Relaxed structures from a DFT study of interstitial H in amorphous In-Zn oxide (In:Zn = 1:2)

They can include metastable forms and reference structures, such as a clean host or a free molecule. Learned potentials proposed many of the starting structures, and made any amorphous part.

A periodic cell (HIn24O84Zn48, charge -1), relaxed in r2SCAN:
157
Lattice="12.443 0 0 0 12.443 0 0 0 12.443" pbc="T T T"
O 8.816 6.002 0.087
O 1.494 6.499 0.138
In 1.579 10.951 0.055
O 8.936 9.601 0.225
O 3.753 10.796 0.26
Zn 7.744 1.809 0.546
In 3.731 6.141 0.542
In 4.374 0.411 0.588
In 11.061 9.485 0.621
O 2.159 0.352 1.002
O 4.095 8.209 1.034
Zn 0.691 1.625 1.115
O 4.819 2.43 1.14
O 11.112 1.941 1.238
O 8.512 0.04 1.317
O 0.694 9.613 1.44
O 11.251 7.515 1.469
Zn 6.053 7.819 1.458
O 6.496 10.357 1.489
O 5.771 5.79 1.554
O 0.765 3.702 1.67
Zn 3.183 3.244 1.764
In 7.856 5.175 1.886
In 1.004 7.575 1.871
In 10.546 12.396 1.888
O 7.624 3.016 2.11
Zn 11.32 3.563 2.331
In 8.333 9.633 2.323
In 4.205 10.08 2.255
O 3.266 5.142 2.441
O 7.825 7.622 2.379
O 10.355 10.253 2.586
O 9.833 4.842 2.72
Zn 6.773 11.981 2.661
O 4.663 12.197 2.673
O 0.064 0.007 2.833
Zn 5.783 2.538 2.832
Zn 2.574 0.176 2.999
Zn 10.643 6.585 3.027
O 2.554 2.083 3.248
Zn 1.483 4.76 3.164
O 0.102 6.134 3.291
Zn 0.691 10.573 3.256
O 2.37 7.656 3.493
O 2.6 10.753 3.543
Zn 8.374 1.865 3.646
In 5.029 5.5 3.56
O 5.189 8.892 3.666
O 6.594 1.058 3.864
O 9.911 0.657 3.95
O 7.167 5.386 4.015
O 7.766 10.765 4.017
O 11.445 3.156 4.274
Zn 7.995 7.122 4.307
O 5.002 3.543 4.42
Zn 10.61 9.428 4.413
Zn 9.61 4.114 4.543
O 0.062 9.214 4.514
In 11.986 1.086 4.554
O 9.965 7.527 4.567
Zn 4.95 0.341 4.714
In 0.823 7.27 4.88
In 3.69 8.33 4.988
Zn 6.348 9.763 4.999
O 1.843 4.736 5.099
Zn 8.986 11.826 5.14
In 2.935 2.793 5.157
O 8.271 2.957 5.27
O 4.64 6.395 5.452
Zn 6.636 4.022 5.606
O 7.339 8.226 5.717
O 0.219 11.849 5.718
O 0.89 2.136 5.896
O 5.54 11.329 5.86
In 12.353 4.141 5.98
O 9.981 10.362 5.997
O 3.647 1.001 6.055
O 10.26 4.853 6.195
Zn 0.934 10.003 6.237
Zn 10.526 6.777 6.33
O 1.992 8.321 6.324
Zn 3.311 5.411 6.466
O 0.016 6.295 6.548
O 4.725 8.88 6.717
Zn 6.2 7.044 6.752
Zn 8.644 9.169 6.812
O 8.544 0.131 6.944
Zn 8.045 1.973 6.94
In 1.413 0.487 7.152
O 3.2 3.626 7.154
O 7.247 5.311 7.172
Zn 11.311 11.11 7.245
Zn 6.769 11.934 7.24
O 6.244 2.726 7.34
H 12.269 9.654 7.524
In 4.282 10.777 7.506
O 2.216 11.011 7.634
Zn 9.094 4.479 7.691
O 9.646 7.741 7.708
Zn 1.298 7.213 7.827
In 4.37 1.972 7.983
O 7.53 10.242 8.011
O 12.201 3.62 8.081
O 3.064 6.408 8.139
O 11.933 0.315 8.202
O 5.271 0.04 8.448
O 9.177 2.648 8.386
Zn 4.22 7.921 8.408
Zn 11.073 2.041 8.478
Zn 1.709 3.389 8.488
Zn 6.296 4.208 8.643
O 2.351 1.571 8.712
O 6.158 7.511 8.762
Zn 8.848 11.459 8.786
Zn 8.168 6.679 8.868
O 0.051 7.249 9.287
O 10.546 10.608 9.267
O 9.773 5.382 9.361
O 3.972 9.606 9.353
In 11.842 5.205 9.478
In 10.584 8.484 9.463
Zn 6.912 9.228 9.549
Zn 2.132 10.353 9.525
O 4.616 3.681 9.611
Zn 3.377 5.277 9.763
O 1.475 4.715 9.93
O 7.149 5.208 10.046
Zn 8.771 1.717 10.128
O 8.576 8.201 10.099
O 8.022 12.406 10.225
Zn 5.766 12.421 10.342
O 10.752 1.479 10.371
In 11.655 12.078 10.361
O 1.289 11.829 10.549
Zn 5.949 6.538 10.628
Zn 2.093 1.21 10.654
O 6.097 10.469 10.823
O 4.047 6.706 10.934
O 4.018 1.087 11.02
Zn 8.743 4.7 11.01
Zn 0.857 7.71 11.098
O 1.969 9.251 11.148
Zn 4.446 2.95 11.44
O 11.325 8.137 11.409
In 4.41 9.138 11.481
O 0.791 2.255 11.642
O 11.478 4.72 11.595
O 8.783 2.89 11.693
Zn 10.899 2.677 11.88
O 6.319 7.942 11.914
In 1.124 4.315 12.05
Zn 8.268 7.855 11.985
O 6.365 0.559 12.236
In 7.575 11.225 12.171
O 3.212 4.171 12.308
Zn 10.771 6.379 12.412
O 11.571 11.464 12.439

A periodic cell (HIn24O84Zn48, charge -1), relaxed in HSE06:
157
Lattice="12.443 0 0 0 12.443 0 0 0 12.443" pbc="T T T"
O 8.815 5.998 0.103
O 1.495 6.51 0.146
In 1.588 10.942 0.051
O 8.933 9.61 0.219
O 3.753 10.794 0.263
Zn 7.756 1.807 0.545
In 3.732 6.153 0.547
In 4.374 0.409 0.591
In 11.051 9.489 0.615
O 2.151 0.341 0.988
O 4.103 8.215 1.026
Zn 0.691 1.628 1.105
O 4.803 2.421 1.142
O 11.116 1.94 1.243
O 8.523 0.04 1.311
O 0.687 9.611 1.417
O 11.254 7.525 1.463
Zn 6.058 7.824 1.45
O 6.503 10.357 1.48
O 5.782 5.797 1.567
O 0.777 3.714 1.673
Zn 3.184 3.259 1.769
In 7.86 5.17 1.9
In 0.996 7.584 1.862
In 10.544 12.399 1.891
O 7.623 3.024 2.104
Zn 11.335 3.556 2.346
In 8.332 9.651 2.309
In 4.187 10.084 2.256
O 3.282 5.161 2.442
O 7.828 7.651 2.379
O 10.346 10.256 2.575
O 9.835 4.841 2.729
Zn 6.764 11.974 2.653
O 4.662 12.189 2.664
O 0.048 0.016 2.84
Zn 5.784 2.535 2.823
Zn 2.575 0.187 2.978
Zn 10.646 6.585 3.018
Zn 1.497 4.79 3.165
Zn 0.685 10.577 3.228
O 2.562 2.089 3.252
O 0.112 6.157 3.285
O 2.351 7.678 3.487
O 2.586 10.766 3.512
Zn 8.366 1.861 3.647
In 5.043 5.487 3.559
O 5.157 8.912 3.67
O 6.592 1.053 3.85
O 9.913 0.656 3.955
O 7.172 5.4 4.011
O 7.763 10.758 4.009
O 11.453 3.148 4.287
Zn 7.998 7.141 4.296
O 5.01 3.547 4.412
Zn 10.601 9.433 4.41
O 0.053 9.241 4.508
In 11.982 1.082 4.558
Zn 9.624 4.114 4.557
O 9.973 7.526 4.564
Zn 4.968 0.338 4.724
In 0.802 7.313 4.862
In 3.689 8.302 4.987
Zn 6.338 9.762 4.991
O 1.843 4.707 5.099
Zn 8.976 11.822 5.142
In 2.925 2.784 5.159
O 8.276 2.955 5.267
O 4.637 6.385 5.44
Zn 6.643 4.014 5.606
O 7.334 8.228 5.717
O 0.209 11.866 5.733
O 0.882 2.125 5.903
O 5.536 11.321 5.875
O 3.664 1.017 6.046
In 12.362 4.14 5.978
O 9.973 10.36 5.999
O 10.28 4.847 6.204
Zn 0.952 10.023 6.222
Zn 10.53 6.773 6.329
O 1.987 8.326 6.303
Zn 3.301 5.406 6.462
O 0.027 6.301 6.508
Zn 6.212 7.034 6.749
O 4.699 8.882 6.712
Zn 8.646 9.157 6.819
O 8.52 0.122 6.945
Zn 8.05 1.969 6.94
O 3.203 3.618 7.146
In 1.389 0.492 7.17
O 7.258 5.301 7.183
Zn 11.31 11.106 7.243
Zn 6.76 11.909 7.265
O 6.243 2.714 7.351
H 12.286 9.653 7.528
In 4.273 10.772 7.504
O 2.223 11.031 7.631
Zn 9.117 4.464 7.699
O 9.658 7.735 7.715
Zn 1.282 7.209 7.806
In 4.367 1.966 7.961
O 7.54 10.229 8.028
O 12.21 3.633 8.08
O 3.051 6.413 8.131
O 11.93 0.307 8.217
O 9.19 2.631 8.382
Zn 4.216 7.926 8.404
O 5.252 0.033 8.452
Zn 11.09 2.043 8.492
Zn 1.719 3.39 8.489
Zn 6.289 4.2 8.649
O 2.354 1.569 8.706
O 6.149 7.502 8.755
Zn 8.847 11.447 8.801
Zn 8.172 6.659 8.878
O 0.04 7.236 9.283
O 10.551 10.594 9.274
O 9.786 5.366 9.368
O 3.972 9.609 9.357
In 11.85 5.2 9.491
In 10.577 8.477 9.467
Zn 2.138 10.368 9.529
O 4.605 3.682 9.607
Zn 6.913 9.211 9.556
Zn 3.368 5.288 9.765
O 1.474 4.71 9.937
Zn 8.791 1.706 10.131
O 7.147 5.202 10.052
O 8.58 8.18 10.1
O 8.031 12.399 10.24
Zn 5.748 12.408 10.349
O 10.77 1.466 10.379
In 11.645 12.061 10.369
Zn 5.949 6.541 10.624
O 1.272 11.825 10.56
Zn 2.089 1.2 10.653
O 6.101 10.463 10.829
O 4.05 6.7 10.945
O 4.012 1.084 11.036
Zn 8.736 4.7 11.023
Zn 0.854 7.721 11.095
O 1.969 9.258 11.146
Zn 4.428 2.953 11.437
O 11.321 8.145 11.404
In 4.42 9.148 11.487
O 0.806 2.272 11.646
O 11.496 4.726 11.598
O 8.794 2.884 11.687
Zn 10.91 2.672 11.882
O 6.318 7.946 11.905
Zn 8.265 7.859 11.99
In 1.133 4.321 12.057
O 6.361 0.553 12.246
In 7.571 11.231 12.172
O 3.214 4.191 12.314
Zn 10.77 6.383 12.41
O 11.55 11.458 12.437
